Relaxed structures: P6/mmm ScB2(10-11) on P6/mmm TaB2(10-11)

1 cell of ScB2(10-11) on 1 of TaB2(10-11), with [1-210] along [1-210]; the film is strained by −1.9% and −4.6% in the plane and +0.7% along its normal. The learned potential PET-MAD placed the film on the substrate, for up to three pairs of terminations. DFT then relaxed up to 6 Å on each side of the interface, with the rest of the substrate held and the rest of the film rigid, and the same atoms of each slab alone.

The interface (24 B, 6 Sc and 6 Ta atoms), relaxed in r2SCAN+rVV10:
36
Lattice="3.082 0 0 -1.541 4.2523 0 0 0 38.4" pbc="T T F"
B 0.002 1.838 7.344
B 1.542 2.491 7.619
Ta 1.542 0.058 7.749
B 1.542 3.587 9.385
Ta 0.002 1.771 9.74
B 0 4.177 10.064
B 1.541 1.073 11.455
Ta 1.541 3.482 11.797
B 0 1.632 12.146
B 0 2.749 13.531
Ta 1.549 0.903 13.872
B 1.542 3.312 14.226
B 0.009 0.181 15.608
Ta 0.01 2.594 15.948
B 1.548 0.744 16.304
B 1.555 1.849 17.7
Ta 0.015 0.009 18.024
B 0.013 2.393 18.414
B 0.011 3.488 19.797
Sc 1.554 1.642 20.142
B 1.553 4.043 20.494
B 0.014 0.859 21.934
Sc 0.012 3.245 22.286
B 1.553 1.38 22.657
B 1.553 2.448 24.095
Sc 0.013 0.578 24.452
B 0.013 2.97 24.822
B 0.014 4.026 26.269
Sc 1.554 2.158 26.63
B 0.014 0.297 26.983
B 0.013 1.338 28.452
Sc 0.013 3.727 28.742
B 1.555 1.847 29.165
B 1.556 2.969 30.623
Sc 0.013 1.085 31.051
B 0.015 3.532 31.111

The strained slab of P6/mmm ScB2(10-11) alone (12 B and 6 Sc atoms), relaxed in r2SCAN+rVV10:
18
Lattice="3.082 0 0 -1.541 4.2523 0 0 0 25.6" pbc="T T F"
B 0 3.392 7.234
Sc 1.538 1.589 7.256
B 1.537 3.954 7.746
B -0.002 0.835 9.176
Sc -0.003 3.201 9.575
B 1.539 1.343 9.896
B 1.538 2.408 11.356
Sc -0.003 0.542 11.693
B -0.003 2.933 12.078
B -0.002 3.989 13.525
Sc 1.538 2.12 13.886
B -0.002 0.26 14.239
B -0.003 1.3 15.708
Sc -0.003 3.689 15.998
B 1.539 1.81 16.421
B 1.54 2.931 17.878
Sc -0.003 1.047 18.307
B -0.001 3.494 18.367
